Relaxed surfaces of Hf2Y2O7 (Fd-3m)

Miller indices refer to the conventional cell with roughly a = 10.4 Å. A slab's termination, or an adsorbate's site, needn't be the most stable one. Unless it was free, the lattice is the bulk crystal's, which may come from another functional.

A (331) slab (20 Hf, 70 O and 20 Y atoms), relaxed in r2SCAN with the first 44 atoms held:
110
Lattice="7.3943 0 0 3.6971 16.1155 0 0 0 27.2071" pbc="T T F"
O 1.849 6.836 11.337
Hf 3.697 5.937 11.548
Hf 7.394 5.937 11.548
Y 5.546 13.995 11.548
Hf 9.243 13.995 11.548
O 5.546 5.038 11.76
O 3.426 12.785 12.112
O 7.666 12.785 12.112
O 5.546 2.12 12.448
O 1.849 2.494 12.36
Y 3.697 0.848 12.748
Y 7.394 0.848 12.748
Hf 5.546 8.906 12.748
Y 9.243 8.906 12.748
O 3.968 10.24 12.712
O 7.123 10.24 12.712
O 3.968 7.571 12.784
O 7.123 7.571 12.784
O 5.546 15.691 13.048
O 9.243 15.318 13.136
O 3.426 5.027 13.384
O 7.666 5.027 13.384
O 5.546 12.773 13.736
Hf 1.849 3.817 13.947
Y 5.546 3.817 13.947
Hf 3.697 11.875 13.947
Hf 7.394 11.875 13.947
O 9.243 10.976 14.159
O 3.426 2.607 14.511
O 7.666 2.607 14.511
O 1.849 8.058 14.847
O 5.546 8.431 14.759
O 3.968 0.062 15.111
O 7.123 0.062 15.111
Y 3.697 6.785 15.147
Y 7.394 6.785 15.147
Y 5.546 14.843 15.147
Hf 9.243 14.843 15.147
O 3.426 13.509 15.183
O 7.666 13.509 15.183
O 5.546 5.513 15.447
O 1.849 5.14 15.535
O 3.968 10.964 15.783
O 7.123 10.964 15.783
O 1.849 6.297 7.852
O 3.581 11.929 7.936
O 7.511 11.929 7.936
Y 5.546 12.974 7.933
Hf 9.243 13.022 8.03
O 3.399 14.528 7.95
O 7.691 14.527 7.95
O 1.849 3.458 8.328
O 5.546 4.131 8.383
Y 3.514 4.945 8.368
Y 7.578 4.945 8.368
O 1.848 0.425 8.733
O 5.546 0.909 8.717
O 3.814 9.183 8.69
O 7.278 9.183 8.69
Hf 3.78 0.042 9.092
Hf 7.311 0.042 9.092
Y 1.849 8.042 9.164
Hf 5.546 8.282 9.18
O 4.152 6.731 9.656
O 6.939 6.731 9.656
O 9.243 12.638 9.923
O 5.546 12.425 9.971
Y 3.676 10.958 10.18
Y 7.416 10.958 10.18
Hf 1.849 2.707 10.26
Y 5.546 2.989 10.378
O 3.298 4.242 10.43
O 7.793 4.242 10.43
O 3.619 1.634 10.471
O 7.472 1.634 10.471
O 5.546 9.494 10.691
O 9.243 9.802 10.67
O 3.542 15.116 10.806
O 7.549 15.116 10.806
O 5.546 2.624 16.16
Hf 3.698 1.66 16.472
Hf 7.394 1.66 16.472
Y 9.243 9.821 16.455
Hf 5.546 9.865 16.521
O 1.849 0.76 16.652
O 3.903 8.556 16.967
O 7.188 8.556 16.967
O 5.546 14.009 17.109
O 9.243 14.3 17.12
Y 5.546 4.485 17.33
O 3.736 5.965 17.348
O 7.356 5.965 17.348
O 3.335 3.398 17.541
O 7.756 3.398 17.541
Hf 1.849 4.763 17.541
Y 3.711 12.684 17.501
Y 7.38 12.684 17.501
O 9.243 11.571 17.678
O 5.546 11.262 17.952
O 4.148 0.63 18.123
O 6.943 0.63 18.123
Hf 3.562 7.484 18.597
Hf 7.53 7.484 18.597
O 9.243 8.639 18.633
Y 5.546 15.507 18.581
Hf 9.243 15.322 18.736
O 1.849 6.148 19.095
O 5.546 7.456 19.228
O 3.635 14.329 19.172
O 7.457 14.329 19.172

A (211) slab (20 Hf, 70 O and 20 Y atoms), relaxed in r2SCAN with the first 38 atoms held:
110
Lattice="7.3943 0 0 0 18.1122 0 0 0 25.9727" pbc="T T F"
O 1.849 2.043 11.165
O 1.849 6.571 11.165
O 3.968 8.08 11.762
O 7.123 8.08 11.762
O 3.968 12.608 11.762
O 7.123 12.608 11.762
Hf 0 6.037 11.919
Hf 3.697 6.037 11.919
Y 0 15.094 11.919
Y 3.697 15.094 11.919
O 0.271 3.995 12.076
O 3.426 3.995 12.076
O 0.271 17.579 12.076
O 3.426 17.579 12.076
O 5.546 5.504 12.673
O 5.546 10.032 12.673
Hf 1.849 3.019 12.986
Y 5.546 3.019 12.986
O 1.849 9.811 12.986
Y 1.849 12.075 12.986
Hf 5.546 12.075 12.986
O 1.849 14.339 12.986
O 5.546 0.533 13.3
O 5.546 14.117 13.3
O 0.271 2.043 13.897
O 3.426 2.043 13.897
O 0.271 6.571 13.897
O 3.426 6.571 13.897
Hf 0 0 14.054
Hf 3.697 0 14.054
Y 0 9.056 14.054
Y 3.697 9.056 14.054
O 3.968 11.542 14.21
O 7.123 11.542 14.21
O 3.968 16.07 14.21
O 7.123 16.07 14.21
O 1.849 3.995 14.808
O 1.849 17.579 14.808
O 4.864 7.096 7.571
O 3.541 11.166 7.642
O 0.005 15.248 7.572
O 2.791 16.328 7.556
Hf 3.842 17.823 7.76
Y 3.76 9.145 7.853
O 5.472 3.633 8.451
O 1.584 12.808 8.515
Hf 5.444 5.59 8.635
Hf 1.592 14.852 8.625
O 2.053 8.156 8.709
O 5.3 17.182 8.685
O 1.751 3.866 8.93
Y 5.701 14.84 8.867
Y 1.826 6.072 9.068
O 5.625 12.533 9.117
O 3.153 0.779 9.22
Hf 3.529 12.139 9.385
O 3.567 14.234 9.435
O 0.113 0.663 9.702
O 7.032 5.848 9.781
Hf 0.105 12.146 9.804
Y 0.003 2.817 9.85
Y 3.567 3.02 9.921
O 3.934 5.494 9.868
O 4.067 9.896 9.852
O 7.087 10.09 9.963
O 0.127 14.278 9.956
O 1.847 16.112 10.365
O 1.931 11.384 10.637
Hf 1.748 18.06 10.7
Y 1.799 9.212 10.771
O 5.448 2.226 10.928
Y 5.675 18.038 10.89
Hf 5.594 9.189 10.975
O 5.547 15.853 11.005
O 5.448 3.812 15.045
O 5.547 8.296 14.968
Hf 5.594 14.961 14.998
Y 5.675 6.112 15.083
Y 1.799 14.937 15.201
Hf 1.748 6.09 15.273
O 1.931 12.766 15.336
O 1.847 8.038 15.608
O 0.127 9.872 16.017
O 7.087 14.06 16.01
O 3.934 0.543 16.104
Y 3.567 3.018 16.052
Y 0.003 3.221 16.122
O 4.067 14.253 16.121
O 7.032 0.19 16.191
Hf 0.105 12.004 16.169
O 0.113 5.374 16.27
O 3.567 9.916 16.538
Hf 3.529 12.011 16.588
O 3.153 5.258 16.753
O 5.625 11.617 16.856
Y 1.826 18.078 16.905
O 1.751 2.172 17.043
Y 5.701 9.309 17.106
Hf 5.444 0.447 17.338
O 5.3 6.967 17.288
Hf 1.592 9.297 17.347
O 2.053 15.994 17.264
O 5.472 2.404 17.522
O 1.584 11.342 17.458
Y 3.76 15.005 18.12
Hf 3.842 6.327 18.213
O 3.541 12.983 18.331
O 2.791 7.822 18.416
O 0.005 8.902 18.401
O 4.864 17.053 18.401

A (331) slab (20 Hf, 70 O and 20 Y atoms), relaxed in r2SCAN with the first 43 atoms held:
110
Lattice="7.3943 0 0 3.6971 16.1155 0 0 0 27.7188" pbc="T T F"
O 3.968 6.848 11.848
O 7.123 6.848 11.848
O 9.243 12.672 12.096
O 5.546 12.299 12.184
O 3.426 4.303 12.448
O 7.666 4.303 12.448
O 3.426 1.634 12.52
O 7.666 1.634 12.52
Hf 1.849 2.969 12.484
Y 5.546 2.969 12.484
Y 3.697 11.026 12.484
Y 7.394 11.026 12.484
O 9.243 9.754 12.784
O 5.546 9.381 12.872
O 7.666 15.205 13.119
O 10.82 15.205 13.119
O 1.849 6.836 13.472
Hf 3.697 5.937 13.683
Hf 7.394 5.937 13.683
Y 5.546 13.995 13.683
Hf 9.243 13.995 13.683
O 5.546 5.038 13.895
O 3.426 12.785 14.247
O 7.666 12.785 14.247
O 1.849 2.494 14.495
O 5.546 2.12 14.583
O 3.968 10.24 14.847
O 7.123 10.24 14.847
Y 3.697 0.848 14.883
Y 7.394 0.848 14.883
O 3.968 7.571 14.919
O 7.123 7.571 14.919
Hf 5.546 8.906 14.883
Y 9.243 8.906 14.883
O 5.546 15.691 15.183
O 9.243 15.318 15.271
O 3.426 5.027 15.518
O 7.666 5.027 15.518
O 5.546 12.773 15.871
Hf 1.849 3.817 16.082
Y 5.546 3.817 16.082
Hf 3.697 11.875 16.082
Hf 7.394 11.875 16.082
O 3.9 7.545 7.127
O 7.483 8.833 7.345
O 7.182 6.247 7.745
Y 1.748 7.329 7.719
Hf 5.743 7.681 7.797
O 7.439 3.318 8.412
O 3.603 3.534 8.459
O 5.441 9.751 8.52
O 9.283 11.467 8.572
Hf 1.846 2.431 8.918
Hf 7.638 10.152 8.932
Y 5.402 2.281 9.059
Hf 3.586 10.223 9.142
O 9.36 8.984 9.15
O 3.37 1.106 9.486
O 0.623 0.975 9.589
O 5.398 6.874 9.587
O 1.878 6.33 9.706
Y 7.336 5.119 9.759
O 7.254 11.827 10.103
Hf 9.22 13 10.095
O 7.78 14.406 10.118
O 10.67 14.398 10.113
Y 3.636 5.057 10.233
O 3.809 11.855 10.213
Y 5.572 13.336 10.309
O 1.827 3.592 10.464
O 5.539 3.899 10.457
O 7.252 9.216 10.673
O 3.855 9.304 10.857
O 5.559 0.976 10.971
Hf 3.712 0.023 11.204
Hf 7.387 0.006 11.212
Hf 5.569 8.071 11.31
Y 1.838 7.952 11.396
O 5.561 15.197 11.474
O 9.242 10.995 16.27
O 3.581 2.553 16.693
O 7.512 2.555 16.696
O 1.846 7.97 16.807
O 5.547 8.41 16.864
Y 7.351 6.799 17.241
Y 3.721 6.781 17.253
O 3.381 13.482 17.301
O 7.71 13.483 17.299
Y 5.545 14.556 17.302
O 5.543 5.475 17.418
O 7.488 16.101 17.579
O 10.997 16.101 17.58
O 1.862 5.057 17.65
Hf 9.242 14.742 17.665
O 4.111 10.876 17.808
O 6.976 10.877 17.807
Hf 3.676 1.692 18.441
Hf 7.415 1.691 18.443
Y 9.243 9.541 18.448
Hf 5.544 9.489 18.69
O 3.79 8.371 18.893
O 7.298 8.375 18.894
O 5.545 2.059 19.019
O 1.849 1.779 19.192
O 5.544 13.728 19.216
Y 3.77 12.352 19.449
Y 7.319 12.352 19.449
O 9.241 14.151 19.466
O 9.241 11.287 19.724
O 5.545 11.025 20.074

A (110) slab (12 Hf, 42 O and 12 Y atoms), relaxed in r2SCAN with the first 22 atoms held:
66
Lattice="7.3943 0 0 0 10.4571 0 0 0 24.8141" pbc="T T F"
O 0.271 3.921 11.347
O 3.426 3.921 11.347
O 3.968 6.536 11.347
O 7.123 6.536 11.347
Hf 1.849 2.614 11.618
Y 5.546 2.614 11.618
Y 1.849 7.843 11.618
Hf 5.546 7.843 11.618
O 0.271 1.307 11.89
O 3.426 1.307 11.89
O 3.968 9.15 11.89
O 7.123 9.15 11.89
Hf 0 0 13.467
Hf 3.697 0 13.467
O 5.546 0.923 13.467
O 1.849 3.538 13.467
O 5.546 3.921 13.467
Y 0 5.229 13.467
Y 3.697 5.229 13.467
O 1.849 6.536 13.467
O 5.546 6.919 13.467
O 1.849 9.534 13.467
O 0.044 1.416 7.72
O 3.653 1.416 7.72
O 3.741 9.041 7.72
O 7.35 9.041 7.72
Hf 1.849 2.403 7.981
Hf 5.546 8.054 7.981
Y 5.546 2.628 8.114
Y 1.849 7.829 8.114
O 0.476 3.896 8.265
O 3.221 3.896 8.265
O 4.173 6.561 8.265
O 6.919 6.561 8.265
Y 0 0 9.484
Y 3.697 0 9.484
Hf 0 5.229 9.643
Hf 3.697 5.229 9.643
O 5.546 4.221 9.75
O 1.849 6.236 9.75
O 5.546 1.317 9.833
O 1.849 1.584 9.756
O 5.546 8.873 9.756
O 1.849 9.14 9.833
O 0.308 1.321 15.042
O 3.389 1.321 15.042
O 4.005 9.136 15.042
O 7.086 9.136 15.042
Y 5.546 2.417 15.171
Y 1.849 8.041 15.171
Hf 1.849 2.563 15.499
Hf 5.546 7.895 15.499
O 0.102 3.855 15.809
O 3.595 3.855 15.809
O 3.799 6.602 15.809
O 7.292 6.602 15.809
Y 0 0 16.928
Y 3.697 0 16.928
O 5.546 1.253 16.982
O 1.849 9.204 16.982
O 1.849 1.567 17.219
Hf 0 5.229 17.158
Hf 3.697 5.229 17.158
O 5.546 8.89 17.219
O 5.546 5.146 17.894
O 1.849 5.311 17.894

A (111) slab (16 Hf, 56 O and 16 Y atoms), relaxed in r2SCAN with the first 38 atoms held:
88
Lattice="7.3943 0 0 0 12.8073 0 0 0 27.3748" pbc="T T F"
Hf 0 0 11.645
Hf 3.697 0 11.645
Hf 1.849 3.202 11.645
Y 5.546 3.202 11.645
Hf 0 6.404 11.645
Hf 3.697 6.404 11.645
Y 1.849 9.605 11.645
Hf 5.546 9.605 11.645
O 0.271 1.978 12.178
O 3.426 1.978 12.178
O 5.546 5.65 12.178
O 3.968 8.382 12.178
O 7.123 8.382 12.178
O 1.849 12.053 12.178
O 1.849 3.515 13.687
O 0.271 6.247 13.687
O 3.426 6.247 13.687
O 5.546 9.919 13.687
O 3.968 12.651 13.687
O 7.123 12.651 13.687
O 5.546 3.202 13.909
O 1.849 9.605 13.909
Y 0 2.135 14.664
Y 3.697 2.135 14.664
Hf 1.849 5.336 14.664
Y 5.546 5.336 14.664
Y 0 8.538 14.664
Y 3.697 8.538 14.664
Y 1.849 11.74 14.664
Hf 5.546 11.74 14.664
O 1.849 1.067 15.418
O 5.546 7.471 15.418
O 5.546 0.754 15.64
O 0.271 4.426 15.64
O 3.426 4.426 15.64
O 1.849 7.158 15.64
O 3.968 10.829 15.64
O 7.123 10.829 15.64
O 3.567 2.001 7.694
O 1.891 11.875 7.688
O 3.735 8.5 7.943
O 1.819 5.279 8.014
O 5.474 11.828 8.047
Hf 2.036 0.906 8.433
Y 3.686 10.6 8.637
Y 3.471 4.051 8.744
Y 5.338 1.001 8.815
Y 2.039 7.368 8.75
Hf 5.363 7.591 8.822
Y 0.012 10.972 8.779
Y 0.067 4.45 8.907
O 5.613 3.246 9.323
O 4.007 6.25 9.399
O 5.843 9.408 9.395
O 1.685 9.568 9.428
O 0.257 0.368 9.456
O 1.665 2.806 9.469
O 7.03 6.579 9.489
O 3.351 0.217 9.64
O 1.87 7.079 11.007
O 3.985 10.82 10.987
O 5.528 0.752 11.067
O 3.4 4.377 11.052
O 0.302 4.456 11.093
O 7.081 10.909 11.084
O 5.546 5.238 16.919
O 0.096 8.578 16.912
O 3.601 8.578 16.912
O 1.848 11.613 16.918
O 3.857 2.22 17.014
O 7.235 2.22 17.016
Y 1.849 1.08 17.575
Y 5.545 7.48 17.56
Hf 5.546 0.989 17.732
Hf 3.747 4.269 17.653
Hf 7.345 4.269 17.653
Hf 1.848 7.593 17.657
Hf 0.109 10.577 17.651
Hf 3.588 10.577 17.651
O 1.849 3.633 18.161
O 0.357 6.232 18.177
O 3.341 6.232 18.177
O 5.546 9.962 18.157
O 4.006 12.524 18.191
O 7.085 12.524 18.192
O 1.848 9.579 18.534
O 5.545 3.668 18.751
O 5.544 2.316 19.309
